Relaxed point defects in Ga2ZnS2Se2 (C2)

Each is one defect in a periodic cell, named by the atoms that it adds and removes. Nearby atoms may have rearranged, and its site needn't be the most stable one. Unless it was free, the lattice is the bulk crystal's, which may come from another functional.

Ga in place of one Se atom (Ga17S16Se15Zn8, charge +1), relaxed in r2SCAN+rVV10:
56
Lattice="0 -10.7596 0 4.8055 0 -9.6739 11.8872 0 0.0422" pbc="T T T"
Ga 4.878 -5.21 -9.657
Ga 10.812 -2.487 -9.648
S 9.061 -6.735 -9.058
S 15.017 -9.293 -8.975
S 15.007 -3.953 -9.012
S 9.022 -1.281 -8.973
Zn 13.238 -10.708 -8.559
Zn 13.195 -5.296 -8.563
Zn 7.23 -2.65 -8.558
Zn 7.228 -8.029 -8.547
Se 5.262 -1.343 -7.924
Se 11.215 -9.469 -7.838
Se 5.255 -6.758 -7.845
Se 11.171 -4.067 -7.839
Se 7.91 -9.483 -6.672
Se 13.821 -6.731 -6.652
Se 13.853 -1.454 -6.687
Se 7.81 -4.14 -6.645
Ga 11.889 -7.981 -6.13
Ga 11.872 -2.639 -6.073
Ga 5.984 -0.012 -6.09
Ga 5.876 -5.415 -5.948
S 4.216 -9.416 -5.491
S 10.077 -6.681 -5.423
S 10.125 -1.23 -5.448
S 4.049 -4.152 -5.292
Ga 2.493 -0.04 -4.905
Ga 8.254 -8.035 -4.793
Ga 8.364 -2.668 -4.832
Ga 14.048 -5.473 -4.565
S 12.643 -9.28 -4.256
S 6.544 -1.346 -4.26
S 12.396 -3.88 -4.202
S 6.397 -6.786 -4.147
Ga 10.76 -10.699 -3.596
Ga 10.702 -5.311 -3.646
Ga 4.759 -2.71 -3.626
Ga 4.574 -8.267 -3.449
Ga 2.185 -7.451 -3.065
Se 8.83 -9.479 -2.965
Se 8.76 -4.118 -2.966
Se 2.868 -1.402 -2.979
Se 11.561 -6.729 -1.868
Se 5.677 -9.579 -1.802
Se 5.568 -4.056 -1.819
Se 11.502 -1.337 -1.836
Zn 3.633 -10.727 -1.083
Zn 9.524 -8.044 -1.078
Zn 9.521 -2.653 -1.103
S 1.844 -9.254 -0.77
S 7.767 -6.619 -0.683
Zn 3.689 -5.065 -0.736
S 1.775 -3.921 -0.736
S 7.758 -1.252 -0.664
Ga 0.047 -10.539 -0.073
Ga 6.063 -7.954 -0.041

Ga in place of one Se atom (Ga17S16Se15Zn8, charge +3), loosely relaxed in r2SCAN+rVV10:
56
Lattice="0 -10.7596 0 4.8055 0 -9.6739 11.8872 0 0.0422" pbc="T T T"
Ga 4.925 -10.576 -9.642
Ga 10.767 -2.447 -9.645
S 9.071 -6.623 -8.98
S 14.994 -3.914 -8.964
S 8.995 -1.226 -8.966
S 15.118 -9.146 -8.846
Zn 7.635 -8.316 -8.695
Zn 13.121 -5.225 -8.685
Zn 13.206 -10.678 -8.478
Zn 7.251 -2.65 -8.531
Se 11.212 -9.452 -7.823
Se 11.161 -4.044 -7.833
Se 5.24 -1.376 -7.834
Ga 4.158 -7.599 -7.173
Se 7.741 -4.299 -6.754
Se 13.875 -1.417 -6.662
Se 7.907 -9.473 -6.613
Se 13.761 -6.659 -6.645
Ga 5.762 -5.605 -6.106
Ga 11.9 -2.651 -6.055
Ga 11.882 -8.122 -6.006
Ga 6.023 -0.047 -6.044
S 10.145 -6.673 -5.483
S 4.164 -4.011 -5.479
S 4.236 -9.347 -5.409
S 10.08 -1.354 -5.441
Ga 8.296 -2.81 -4.892
Ga 8.385 -8.023 -4.759
Ga 14.255 -0.011 -4.796
Ga 2.421 -5.284 -4.736
S 12.503 -9.396 -4.192
S 6.583 -6.669 -4.205
S 12.502 -3.951 -4.196
S 6.605 -1.345 -4.232
Ga 10.733 -5.346 -3.683
Ga 4.82 -2.698 -3.629
Ga 10.693 -0.022 -3.616
Ga 4.86 -8.017 -3.498
Se 2.856 -6.832 -2.979
Se 8.802 -4.145 -2.973
Se 2.88 -1.428 -3.006
Se 8.82 -9.473 -2.91
Se 11.524 -6.734 -1.866
Se 5.561 -9.472 -1.788
Se 5.558 -4.021 -1.804
Se 11.448 -1.309 -1.754
Zn 3.557 -10.744 -1.117
Zn 9.535 -7.945 -1.088
Zn 3.609 -5.369 -1.128
Zn 9.448 -2.595 -1.11
S 1.778 -9.273 -0.739
S 7.726 -6.617 -0.708
S 1.854 -3.921 -0.7
S 7.737 -1.174 -0.625
Ga 11.787 -4.863 -0.457
Ga 6.019 -7.897 0.013

Ga in place of one Se atom (Ga17S16Se15Zn8, charge -1), loosely relaxed in r2SCAN+rVV10:
56
Lattice="0 -10.7596 0 4.8055 0 -9.6739 11.8872 0 0.0422" pbc="T T T"
Ga 4.85 -5.18 -9.647
S 14.985 -9.335 -8.999
S 14.937 -3.98 -8.975
S 9.027 -1.258 -8.978
S 9.132 -6.69 -8.781
Zn 13.197 -10.733 -8.578
Zn 7.287 -8.037 -8.552
Zn 13.132 -5.352 -8.581
Zn 7.242 -2.603 -8.469
Se 5.279 -6.766 -7.855
Se 11.147 -4.065 -7.854
Se 5.231 -1.356 -7.857
Se 11.202 -9.498 -7.83
Se 13.796 -6.793 -6.71
Se 13.816 -1.465 -6.686
Se 7.877 -9.53 -6.647
Se 7.862 -4.127 -6.617
Ga 11.912 -8.069 -6.073
Ga 11.837 -2.658 -6.073
Ga 5.923 -5.414 -5.985
Ga 5.939 -0.023 -6.025
S 4.175 -9.444 -5.481
S 10.126 -6.715 -5.398
S 4.12 -4.09 -5.411
S 10.074 -1.275 -5.428
Ga 2.436 -0.047 -4.881
Ga 8.308 -8.057 -4.807
Ga 8.336 -2.689 -4.773
Ga 14.159 -5.518 -4.67
S 12.413 -3.932 -4.27
S 12.561 -9.388 -4.233
S 6.502 -6.77 -4.207
S 6.52 -1.368 -4.2
Ga 10.758 -10.735 -3.606
Ga 10.734 -5.336 -3.614
Ga 4.743 -2.779 -3.615
Ga 4.568 -8.115 -3.529
Se 8.829 -9.495 -2.961
Se 2.852 -1.447 -2.986
Se 8.768 -4.146 -2.931
Ga 2.794 -6.672 -2.665
Se 5.603 -9.529 -1.817
Se 11.567 -6.713 -1.835
Se 5.428 -4.135 -1.778
Se 11.48 -1.369 -1.814
Zn 3.602 -10.728 -1.105
Zn 9.539 -8.024 -1.092
Zn 9.503 -2.661 -1.067
Zn 3.443 -5.388 -0.797
S 1.82 -9.297 -0.707
S 7.716 -6.67 -0.694
S 7.711 -1.288 -0.677
S 1.744 -3.847 -0.571
Ga 0.056 -10.57 -0.034
Ga 5.975 -7.96 -0.012
Ga 5.942 -2.535 -0.018

Ga in place of one Se atom (Ga17S16Se15Zn8, charge -3), relaxed in r2SCAN+rVV10:
56
Lattice="0 -10.7596 0 4.8055 0 -9.6739 11.8872 0 0.0422" pbc="T T T"
Ga 10.725 -7.907 -9.56
Ga 4.807 -5.192 -9.586
Ga 10.753 -2.593 -9.593
S 14.918 -3.795 -9.079
S 14.947 -9.404 -9.037
S 8.846 -6.763 -9.009
S 9.02 -1.31 -8.928
Zn 7.205 -2.692 -8.58
Zn 13.085 -10.668 -8.498
Zn 6.997 -8.196 -8.451
Zn 13.355 -5.355 -8.547
Ga 5.15 -6.825 -7.878
Se 11.255 -4.167 -7.799
Se 5.22 -1.391 -7.84
Se 11.261 -9.295 -7.693
Se 14.645 -6.806 -6.966
Se 7.87 -4.056 -6.66
Se 7.934 -9.596 -6.583
Se 13.824 -1.428 -6.643
Ga 5.886 -5.418 -6.106
Ga 12.153 -7.551 -5.964
Ga 11.919 -2.727 -6.017
Ga 5.96 -0.025 -6.03
S 4.188 -9.444 -5.38
S 9.808 -6.645 -5.447
S 10.169 -1.315 -5.431
S 4.194 -3.915 -5.342
Ga 14.364 -5.467 -4.976
Ga 8.345 -2.647 -4.848
Ga 2.379 -0.039 -4.775
Ga 8.221 -8.059 -4.746
S 12.511 -4.141 -4.297
S 12.562 -9.419 -4.186
S 6.554 -1.316 -4.176
S 6.492 -6.705 -4.072
Ga 10.612 -5.437 -3.702
Ga 10.808 -10.713 -3.622
Ga 4.752 -8.068 -3.55
Ga 4.806 -2.72 -3.524
Se 2.784 -6.817 -3.044
Se 8.761 -4.061 -2.991
Se 8.821 -9.537 -2.948
Se 2.863 -1.486 -2.926
Se 11.374 -6.687 -1.865
Se 5.506 -9.45 -1.768
Se 11.427 -1.418 -1.844
Se 5.502 -4.134 -1.742
Zn 9.479 -8.015 -1.095
Zn 3.446 -5.388 -1.073
Zn 9.385 -2.568 -1.144
Zn 3.575 -0.032 -1.055
S 1.782 -9.433 -0.702
S 1.739 -3.899 -0.742
S 7.684 -6.648 -0.6
S 7.597 -1.228 -0.616
Ga 11.906 -10.651 -0.011

Ga in place of one Se atom (Ga17S16Se15Zn8, charge +2, atomic moments summing to 0.6 μB), relaxed in r2SCAN+rVV10:
56
Lattice="0 -10.7596 0 4.8055 0 -9.6739 11.8872 0 0.0422" pbc="T T T"
Ga 4.892 -5.195 -9.652
Ga 10.827 -2.479 -9.638
S 15.014 -9.278 -8.984
S 9.068 -6.7 -9.023
S 15.016 -3.953 -9.006
S 9.034 -1.265 -8.973
Zn 13.24 -10.704 -8.558
Zn 7.231 -2.624 -8.573
Zn 7.239 -7.985 -8.54
Zn 13.22 -5.299 -8.526
Se 5.24 -6.761 -7.852
Se 5.268 -1.305 -7.943
Se 11.206 -9.474 -7.85
Se 11.196 -4.065 -7.825
Se 7.906 -9.477 -6.691
Se 7.818 -4.123 -6.669
Se 13.874 -1.462 -6.696
Se 13.837 -6.798 -6.618
Ga 5.979 -10.753 -6.089
Ga 11.861 -8 -6.121
Ga 11.908 -2.654 -6.052
Ga 5.893 -5.395 -5.987
S 4.175 -9.39 -5.512
S 10.07 -6.674 -5.44
S 10.137 -1.259 -5.449
S 4.067 -4.155 -5.275
Ga 2.476 -0.054 -4.905
Ga 8.267 -8.043 -4.808
Ga 8.358 -2.67 -4.837
Ga 14.113 -5.492 -4.611
S 6.54 -1.334 -4.265
S 12.596 -9.322 -4.25
S 6.416 -6.75 -4.166
S 12.448 -3.929 -4.175
Ga 10.7 -5.309 -3.669
Ga 10.725 -10.736 -3.594
Ga 4.638 -8.212 -3.554
Ga 4.78 -2.704 -3.597
Se 8.8 -9.494 -2.976
Se 8.769 -4.12 -2.969
Se 2.86 -1.416 -2.984
Ga 2.016 -7.652 -2.847
Se 11.55 -6.729 -1.879
Se 5.614 -9.503 -1.823
Se 5.594 -4.058 -1.805
Se 11.498 -1.354 -1.838
Zn 9.492 -8.069 -1.097
Zn 9.505 -2.65 -1.092
Zn 3.643 -0.001 -1.106
S 1.866 -9.233 -0.795
S 7.781 -6.606 -0.657
Zn 3.709 -5.035 -0.713
S 1.782 -3.913 -0.745
S 7.75 -1.225 -0.675
Ga 11.903 -10.532 -0.062
Ga 6.06 -7.915 -0.018

Ga in place of one Se atom (Ga17S16Se15Zn8, charge -2, atomic moments summing to 0.5 μB), loosely relaxed in r2SCAN+rVV10:
56
Lattice="0 -10.7596 0 4.8055 0 -9.6739 11.8872 0 0.0422" pbc="T T T"
Ga 4.826 -5.168 -9.645
S 14.961 -9.354 -8.992
S 14.925 -3.951 -8.976
S 9.02 -1.258 -9.002
S 9.084 -6.661 -8.817
Zn 13.173 -10.739 -8.559
Zn 7.264 -8.03 -8.564
Zn 13.155 -5.366 -8.538
Zn 7.247 -2.632 -8.514
Se 11.171 -4.055 -7.851
Se 11.203 -9.479 -7.805
Se 5.276 -6.743 -7.847
Se 5.233 -1.41 -7.826
Se 7.884 -9.532 -6.675
Se 13.852 -6.776 -6.676
Se 13.8 -1.446 -6.659
Se 7.912 -4.113 -6.646
Ga 11.974 -8.046 -6.065
Ga 5.971 -5.379 -5.993
Ga 11.849 -2.682 -6.029
Ga 5.944 -0.02 -6.027
S 4.201 -9.435 -5.477
S 4.191 -4.025 -5.454
S 10.174 -6.708 -5.416
S 10.084 -1.274 -5.445
Ga 2.455 -0.014 -4.867
Ga 8.345 -8.042 -4.848
Ga 8.357 -2.681 -4.793
Ga 2.458 -5.602 -4.559
S 12.456 -3.961 -4.256
S 12.561 -9.382 -4.211
S 6.578 -6.741 -4.242
S 6.561 -1.349 -4.201
Ga 10.755 -10.731 -3.614
Ga 10.756 -5.326 -3.626
Ga 4.779 -2.76 -3.635
Ga 4.529 -7.945 -3.543
Se 8.821 -9.485 -2.983
Se 8.774 -4.143 -2.954
Se 2.876 -1.438 -2.992
Ga 2.512 -6.996 -2.57
Se 5.582 -9.463 -1.824
Se 11.436 -6.706 -1.787
Se 5.423 -4.128 -1.792
Se 11.467 -1.375 -1.817
Zn 3.611 -10.698 -1.124
Zn 9.465 -8.033 -1.068
Zn 9.484 -2.66 -1.091
Zn 3.414 -5.469 -0.968
S 1.778 -9.331 -0.686
S 7.676 -6.658 -0.652
S 7.702 -1.276 -0.675
S 1.743 -3.882 -0.614
Ga 0.033 -10.614 0
Ga 5.933 -7.95 0.011
Ga 5.94 -2.541 -0.027

Ga in place of one Zn atom (Ga17S16Se16Zn7, charge +1), loosely relaxed in r2SCAN+rVV10:
56
Lattice="0 -10.7596 0 4.8055 0 -9.6739 11.8872 0 0.0422" pbc="T T T"
Ga 10.759 -2.522 -9.65
Ga 16.65 -10.595 -9.611
Ga 10.768 -7.951 -9.644
S 14.928 -9.313 -8.96
S 8.963 -6.681 -8.984
S 14.955 -3.97 -8.961
S 9.004 -1.267 -8.977
Zn 7.221 -2.656 -8.575
Zn 13.161 -10.728 -8.55
Ga 7.202 -8.037 -8.54
Zn 13.16 -5.347 -8.549
Se 11.171 -9.464 -7.795
Se 5.249 -6.778 -7.846
Se 11.174 -4.078 -7.822
Se 5.226 -1.388 -7.843
Se 7.88 -9.482 -6.685
Se 13.848 -6.803 -6.654
Se 7.898 -4.115 -6.676
Se 13.831 -1.431 -6.655
Ga 11.919 -8.061 -6.021
Ga 5.978 -5.355 -6.025
Ga 11.897 -2.685 -6.03
Ga 5.925 -0.016 -6.04
S 4.183 -4.003 -5.45
S 4.179 -9.376 -5.446
S 10.134 -6.676 -5.437
S 10.122 -1.303 -5.419
Ga 8.371 -8.034 -4.8
Ga 14.284 -5.369 -4.797
Ga 8.357 -2.687 -4.81
Ga 14.288 -0.001 -4.799
S 12.516 -9.384 -4.193
S 6.568 -6.697 -4.22
S 12.511 -3.993 -4.194
S 6.567 -1.315 -4.219
Ga 10.737 -10.75 -3.588
Ga 4.789 -8.066 -3.607
Ga 10.74 -5.365 -3.595
Ga 4.787 -2.688 -3.605
Se 8.782 -9.509 -2.977
Se 2.848 -6.817 -2.988
Se 8.799 -4.127 -2.957
Se 2.847 -1.429 -2.975
Se 5.513 -9.46 -1.819
Se 11.442 -6.775 -1.807
Se 5.513 -4.076 -1.811
Se 11.464 -1.365 -1.784
Zn 3.555 -10.745 -1.086
Zn 9.444 -8.03 -1.073
Zn 3.519 -5.337 -1.117
Zn 9.473 -2.655 -1.057
S 7.656 -6.639 -0.654
S 1.746 -3.953 -0.684
S 7.691 -1.257 -0.662
S 1.754 -9.312 -0.629
Ga 11.88 -5.208 -0.01
